Relaxed structures: Cmcm Fe3Al2Si4(010) on R-3c Ti2O3(01-12)

3 cells of Fe3Al2Si4(010) on 4 of Ti2O3(01-12), with [001] along [2-1-10]; the film is strained by +2.2% and +0.4% in the plane and −0.5% along its normal. The learned potential PET-MAD placed the film on the substrate, for up to three pairs of terminations. DFT then relaxed up to 6 Å on each side of the interface, with the rest of the substrate held and the rest of the film rigid, and the same atoms of each slab alone.

The interface (24 Al, 36 Fe, 96 O, 48 Si and 64 Ti atoms), relaxed in r2SCAN+rVV10:
268
Lattice="10.1801 0 0 0 10.8995 0 0 0 40.32" pbc="T T F"
O 3.377 0.834 7.011
O 8.466 0.834 7.011
O 4.262 3.56 7.003
O 9.352 3.56 7.003
O 3.377 6.284 7.011
O 8.466 6.284 7.011
O 4.262 9.01 7.003
O 9.352 9.01 7.003
Ti 2.744 2.543 7.571
Ti 7.834 2.543 7.571
Ti 4.895 5.265 7.576
Ti 9.985 5.265 7.576
Ti 2.744 7.992 7.571
Ti 7.834 7.992 7.571
Ti 4.895 10.714 7.576
Ti 9.985 10.714 7.576
O 0.976 1.378 8.058
O 6.066 1.378 8.058
O 1.573 4.102 8.064
O 6.663 4.102 8.064
O 0.976 6.828 8.058
O 6.066 6.828 8.058
O 1.573 9.552 8.064
O 6.663 9.552 8.064
Ti 2.565 0.233 8.793
Ti 7.655 0.233 8.793
Ti 5.071 2.956 8.787
Ti 10.161 2.956 8.787
Ti 2.565 5.683 8.793
Ti 7.655 5.683 8.793
Ti 5.071 8.406 8.787
Ti 10.161 8.406 8.787
O 3.342 2.046 9.374
O 8.432 2.046 9.374
O 4.292 4.769 9.376
O 9.382 4.769 9.376
O 3.342 7.496 9.374
O 8.432 7.496 9.374
O 4.292 10.219 9.376
O 9.382 10.219 9.376
O 1.749 0.141 10.695
O 6.839 0.141 10.695
O 0.797 2.864 10.693
O 5.887 2.864 10.693
O 1.749 5.59 10.695
O 6.839 5.59 10.695
O 0.797 8.313 10.693
O 5.887 8.313 10.693
Ti 2.517 1.969 11.194
Ti 7.607 1.969 11.194
Ti 0.028 4.691 11.194
Ti 5.118 4.691 11.194
Ti 2.517 7.418 11.194
Ti 7.607 7.418 11.194
Ti 0.028 10.141 11.194
Ti 5.118 10.141 11.194
O 4.146 0.87 11.871
O 9.236 0.87 11.871
O 3.489 3.595 11.871
O 8.579 3.595 11.871
O 4.146 6.319 11.871
O 9.236 6.319 11.871
O 3.489 9.044 11.871
O 8.579 9.044 11.871
Ti 0 2.497 12.574
Ti 5.09 2.497 12.574
Ti 2.545 5.222 12.574
Ti 7.635 5.222 12.574
Ti 0 7.947 12.574
Ti 5.09 7.947 12.574
Ti 2.545 10.672 12.574
Ti 7.635 10.672 12.574
O 1.744 1.617 13.039
O 6.834 1.617 13.039
O 0.801 4.342 13.039
O 5.891 4.342 13.039
O 1.744 7.067 13.039
O 6.834 7.067 13.039
O 0.801 9.792 13.039
O 5.891 9.792 13.039
O 4.289 2.499 14.416
O 9.379 2.499 14.416
O 3.346 5.224 14.416
O 8.436 5.224 14.416
O 4.289 7.949 14.416
O 9.379 7.949 14.416
O 3.346 10.673 14.416
O 8.436 10.673 14.416
Ti 2.545 1.619 14.881
Ti 7.635 1.619 14.881
Ti 0 4.344 14.881
Ti 5.09 4.344 14.881
Ti 2.545 7.069 14.881
Ti 7.635 7.069 14.881
Ti 0 9.793 14.881
Ti 5.09 9.793 14.881
O 1.598 8.694 15.531
O 0.945 0.512 15.568
O 6.041 0.516 15.551
O 1.597 3.237 15.572
O 6.694 3.24 15.572
O 0.947 5.956 15.566
O 6.038 5.959 15.575
O 6.683 8.686 15.556
Ti 5.087 2.127 16.284
Ti 10.177 2.115 16.295
Ti 2.554 4.846 16.292
Ti 7.654 4.856 16.297
Ti 5.075 7.556 16.286
Ti 10.169 7.568 16.275
Ti 2.546 10.297 16.278
Ti 7.641 10.28 16.282
O 3.344 1.244 16.733
O 4.31 3.985 16.736
O 9.382 3.97 16.749
O 3.327 6.69 16.722
O 8.427 6.706 16.739
O 4.301 9.418 16.727
O 8.449 1.218 16.759
O 9.367 9.391 16.76
O 0.828 7.646 17.979
O 5.894 7.596 18.046
O 6.824 10.343 18.017
O 0.781 2.143 18.095
O 5.933 2.148 18.08
O 1.735 4.856 18.085
O 6.898 4.88 18.111
O 1.699 10.331 18.083
Ti 2.523 1.267 18.593
Ti 7.618 1.299 18.621
Ti 0.009 4.026 18.615
Ti 5.142 4.046 18.571
Ti 2.448 6.749 18.602
Ti 7.606 6.758 18.639
Ti 0.031 9.41 18.646
Ti 5.158 9.468 18.557
O 4.066 5.607 19.132
O 3.517 8.292 19.082
O 4.137 0.09 19.195
O 3.576 2.866 19.155
O 8.619 2.856 19.304
O 9.268 5.678 19.275
O 9.19 0.055 19.385
O 8.653 8.262 19.446
Ti 5.156 1.674 20.008
Ti 2.478 9.878 20.001
Ti 0.043 1.725 20.08
Ti 2.566 4.377 20.061
Ti 7.755 4.649 20.13
Ti 4.952 7.15 20.211
O 6.062 8.931 20.236
O 6.84 0.706 20.291
O 0.847 3.489 20.326
O 6.109 3.502 20.311
O 1.547 6.248 20.297
O 6.66 6.244 20.307
O 0.835 8.83 20.31
O 1.635 0.745 20.372
Ti 7.66 9.813 20.415
Ti 10.071 7.124 20.602
Si 3.654 8.931 21.94
Si 3.874 2.007 22.043
Si 3.956 5.208 22.035
Al 5.878 3.565 22.135
Si 9.426 1.748 22.636
Si 8.961 5.271 22.634
Si 8.406 8.877 22.709
Al 2.114 10.797 22.849
Al 5.066 10.812 22.885
Al 2.153 3.618 22.98
Al 2.168 7.159 22.951
Al 5.156 7.212 22.96
Fe 7.422 3.607 24.004
Fe 9.93 7.225 23.956
Fe 7.369 10.808 24.026
Fe 9.961 3.57 24.102
Fe 7.389 7.174 24.133
Fe 9.935 10.785 24.082
Fe 3.474 1.674 24.165
Fe 3.507 5.453 24.215
Fe 3.61 8.993 24.191
Si 5.917 1.825 24.289
Si 1.154 1.718 24.421
Si 5.907 5.318 24.381
Si 1.148 5.389 24.436
Si 1.205 9.022 24.413
Si 6.006 9.009 24.472
Si 8.607 1.74 24.931
Si 8.656 5.386 25.041
Si 8.665 9.016 25.089
Si 3.565 3.556 25.391
Si 3.574 7.219 25.478
Si 3.568 10.803 25.451
Si 6.28 3.551 26.047
Si 0.876 3.553 26.111
Si 0.843 7.205 26.081
Si 6.258 7.166 26.109
Si 0.849 10.824 26.096
Si 6.269 10.873 26.054
Fe 2.285 1.736 26.513
Fe 4.838 1.761 26.457
Fe 8.648 3.534 26.474
Fe 2.273 5.388 26.516
Fe 4.829 5.356 26.494
Fe 8.674 7.184 26.49
Fe 2.291 9.009 26.504
Fe 4.853 9.02 26.516
Fe 8.642 10.864 26.487
Al 10.093 1.742 27.605
Al 7.2 1.754 27.602
Al 7.206 5.353 27.603
Al 10.093 5.378 27.602
Al 7.194 9.03 27.593
Al 10.082 9.013 27.609
Si 3.556 3.561 27.781
Si 3.556 7.194 27.781
Si 3.556 10.827 27.781
Si 8.647 3.56 28.831
Si 8.647 7.193 28.831
Si 8.647 10.827 28.831
Al 2.142 1.743 29.016
Al 4.963 1.745 29.014
Al 2.142 5.377 29.016
Al 4.963 5.378 29.014
Al 2.142 9.01 29.016
Al 4.963 9.011 29.014
Fe 7.365 1.749 30.093
Fe 9.919 1.743 30.095
Fe 3.552 3.559 30.09
Fe 7.365 5.382 30.093
Fe 9.919 5.377 30.095
Fe 3.552 7.192 30.09
Fe 7.365 9.015 30.093
Fe 9.919 9.01 30.095
Fe 3.552 10.826 30.09
Si 1.161 3.561 30.478
Si 5.945 3.564 30.471
Si 1.161 7.194 30.478
Si 5.945 7.197 30.471
Si 1.161 10.828 30.478
Si 5.945 10.831 30.471
Si 8.641 3.565 31.135
Si 8.641 7.198 31.135
Si 8.641 10.831 31.135
Si 3.55 1.744 31.708
Si 3.55 5.377 31.708
Si 3.55 9.011 31.708
Si 0.867 1.746 32.176
Si 6.233 1.749 32.169
Si 0.867 5.379 32.176
Si 6.233 5.382 32.169
Si 0.867 9.012 32.176
Si 6.233 9.015 32.169
Fe 8.642 1.749 32.473
Fe 2.212 3.562 32.462
Fe 4.898 3.565 32.456
Fe 8.642 5.382 32.473
Fe 2.212 7.196 32.462
Fe 4.898 7.198 32.456
Fe 8.642 9.015 32.473
Fe 2.212 10.829 32.462
Fe 4.898 10.832 32.456
Al 7.284 3.567 33.492
Al 9.993 3.565 33.493
Al 7.284 7.2 33.492
Al 9.993 7.198 33.493
Al 7.284 10.834 33.492
Al 9.993 10.831 33.493

The strained slab of Cmcm Fe3Al2Si4(010) alone (24 Al, 36 Fe and 48 Si atoms), relaxed in r2SCAN+rVV10:
108
Lattice="10.1801 0 0 0 10.8995 0 0 0 25.6" pbc="T T F"
Si 3.87 1.771 6.847
Si 3.801 5.41 6.831
Si 3.869 9.047 6.848
Si 8.311 1.862 8.022
Al 2.395 3.586 8.021
Al 5.267 3.618 7.996
Al 2.395 7.232 8.021
Al 5.267 7.201 7.997
Si 8.303 8.957 8.016
Al 2.399 10.86 7.978
Si 9.385 5.409 8.069
Al 5.276 10.859 8.066
Fe 7.651 3.742 9.245
Fe 7.651 7.077 9.245
Fe 7.664 10.859 9.246
Fe 3.879 1.782 9.284
Fe 0.037 3.546 9.259
Fe 3.798 5.409 9.294
Fe 0.038 7.27 9.259
Fe 3.879 9.037 9.284
Fe 0.089 10.861 9.267
Si 1.499 1.759 9.568
Si 6.25 1.822 9.578
Si 1.424 5.409 9.568
Si 6.119 5.409 9.596
Si 6.249 8.997 9.578
Si 1.497 9.061 9.567
Si 9.006 1.76 10.294
Si 9.007 9.058 10.286
Si 8.943 5.41 10.407
Si 3.837 3.594 10.577
Si 3.836 7.224 10.577
Si 3.868 10.859 10.572
Si 1.148 3.58 11.26
Si 6.556 3.609 11.27
Si 1.149 7.238 11.26
Si 6.556 7.21 11.27
Si 1.156 10.859 11.265
Si 6.541 10.859 11.254
Fe 5.133 1.786 11.649
Fe 5.132 9.033 11.649
Fe 2.598 1.772 11.657
Fe 8.937 3.559 11.691
Fe 2.553 5.409 11.654
Fe 5.083 5.409 11.676
Fe 8.937 7.262 11.691
Fe 2.598 9.046 11.657
Fe 8.934 10.857 11.684
Al 0.212 1.769 12.787
Al 7.487 1.773 12.774
Al 0.212 5.409 12.774
Al 7.5 5.41 12.793
Al 0.213 9.049 12.787
Al 7.487 9.046 12.774
Si 3.852 3.592 12.947
Si 3.852 7.225 12.947
Si 3.852 10.859 12.947
Si 8.944 3.592 13.997
Si 8.944 7.225 13.997
Si 8.944 10.858 13.997
Al 2.439 1.775 14.182
Al 5.26 1.777 14.18
Al 2.439 5.408 14.182
Al 5.26 5.41 14.18
Al 2.439 9.041 14.182
Al 5.26 9.043 14.18
Fe 0.036 1.775 15.261
Fe 7.662 1.78 15.259
Fe 3.848 3.591 15.256
Fe 0.036 5.408 15.261
Fe 7.662 5.413 15.259
Fe 3.848 7.224 15.256
Fe 0.036 9.041 15.261
Fe 7.662 9.047 15.259
Fe 3.848 10.857 15.256
Si 1.457 3.593 15.645
Si 6.241 3.596 15.637
Si 1.457 7.226 15.645
Si 6.241 7.229 15.637
Si 1.457 10.859 15.645
Si 6.241 10.862 15.637
Si 8.938 3.596 16.302
Si 8.938 7.23 16.302
Si 8.938 10.863 16.302
Si 3.846 1.776 16.874
Si 3.846 5.409 16.874
Si 3.846 9.042 16.874
Si 1.164 1.778 17.342
Si 6.53 1.78 17.335
Si 1.164 5.411 17.342
Si 6.53 5.413 17.335
Si 1.164 9.044 17.342
Si 6.53 9.047 17.335
Fe 8.938 1.781 17.64
Fe 2.509 3.594 17.629
Fe 5.195 3.597 17.622
Fe 8.938 5.414 17.64
Fe 2.509 7.227 17.629
Fe 5.195 7.23 17.622
Fe 8.938 9.047 17.64
Fe 2.509 10.861 17.629
Fe 5.195 10.863 17.622
Al 0.11 3.596 18.66
Al 7.581 3.599 18.658
Al 0.11 7.229 18.66
Al 7.581 7.232 18.658
Al 0.11 10.863 18.66
Al 7.581 10.865 18.658
